Relaxed point defects in TiMn2O6 (P42/mnm)

Each is one defect in a periodic cell, named by the atoms that it adds and removes. Nearby atoms may have rearranged, and its site needn't be the most stable one. Unless it was free, the lattice is the bulk crystal's, which may come from another functional.

One O vacancy (Mn24O71Ti12), relaxed in r2SCAN:
107
Lattice="-4.4625 8.925 0 -8.925 4.4625 -8.6685 -8.925 4.4625 8.6685" pbc="T T T"
O -9.729 5.409 -7.249
Mn -11.154 6.705 -7.228
O -12.442 12.584 -7.249
O -14.722 12.054 -5.855
Mn -8.88 4.507 -5.791
O -7.567 5.819 -5.758
O -10.285 7.59 -5.807
Mn -8.939 8.917 -5.783
O -12.06 10.287 -5.819
O -9.74 5.335 -4.36
Ti -15.567 11.207 -4.354
O -12.514 12.571 -4.36
Ti -11.163 6.682 -4.336
O -12.549 8.08 -4.34
O -8.092 8.085 -4.328
O -14.227 9.758 -4.341
O -9.769 9.763 -4.333
Ti -11.167 11.149 -4.336
O -14.672 12.103 -2.993
O -5.813 3.113 -2.865
Mn -8.915 4.471 -2.91
Mn -4.469 4.458 -2.886
O -7.577 5.811 -2.858
O -14.722 7.565 -2.863
O -10.273 7.574 -2.866
Mn -13.393 8.911 -2.884
Mn -8.928 8.919 -2.885
O -12.053 10.272 -2.867
O -16.503 14.721 -2.868
O -7.561 10.252 -2.849
O -3.585 3.568 -1.466
O -9.824 5.326 -1.476
O -5.366 5.335 -1.468
Mn -6.746 6.646 -1.472
Mn -11.156 6.688 -1.452
O -12.494 8.033 -1.475
O -8.054 8.023 -1.467
O -14.29 9.784 -1.463
O -9.815 9.811 -1.469
Mn -15.602 11.168 -1.504
Mn -11.165 11.158 -1.451
O -16.988 12.481 -1.464
O -12.522 12.487 -1.476
O -18.744 14.273 -1.473
Mn -20.068 15.619 -1.442
O -5.864 3.07 0
Ti -4.471 4.458 0
O -7.57 5.819 0
O -3.089 5.871 0
O -14.746 7.509 0
O -10.319 7.526 0
O -5.902 7.487 0
Ti -4.638 8.748 0
Ti -13.38 8.926 0
Ti -8.941 8.926 0
O -12.002 10.316 0
O -7.516 10.298 0
O -14.839 11.935 0
O -19.264 12.026 0
Ti -13.44 13.34 0
Ti -17.837 13.386 0
O -16.459 14.771 0
Mn -20.068 15.619 1.442
O -3.585 3.568 1.466
O -9.824 5.326 1.476
O -5.366 5.335 1.468
Mn -6.746 6.646 1.472
Mn -11.156 6.688 1.452
O -12.494 8.033 1.475
O -8.054 8.023 1.467
O -14.29 9.784 1.463
O -9.815 9.811 1.468
Mn -15.602 11.169 1.503
Mn -11.165 11.158 1.45
O -16.988 12.481 1.464
O -12.522 12.487 1.476
O -18.744 14.273 1.473
O -7.561 10.252 2.848
O -5.813 3.113 2.864
Mn -8.915 4.471 2.91
Mn -4.469 4.458 2.886
O -7.577 5.811 2.858
O -14.722 7.565 2.863
O -10.274 7.575 2.866
Mn -13.393 8.911 2.884
Mn -8.928 8.919 2.885
O -12.053 10.272 2.867
O -16.503 14.721 2.868
O -14.672 12.103 2.993
Ti -11.163 6.682 4.336
O -12.549 8.08 4.339
O -8.092 8.085 4.328
O -14.227 9.758 4.34
O -9.769 9.763 4.332
Ti -11.167 11.149 4.336
O -9.74 5.336 4.36
Ti -15.567 11.207 4.353
O -12.514 12.571 4.36
Mn -8.88 4.507 5.791
O -7.567 5.819 5.758
O -10.285 7.59 5.807
Mn -8.939 8.917 5.782
O -12.06 10.287 5.819
O -14.722 12.054 5.855
O -9.729 5.409 7.249
Mn -11.154 6.705 7.227
O -12.442 12.584 7.249
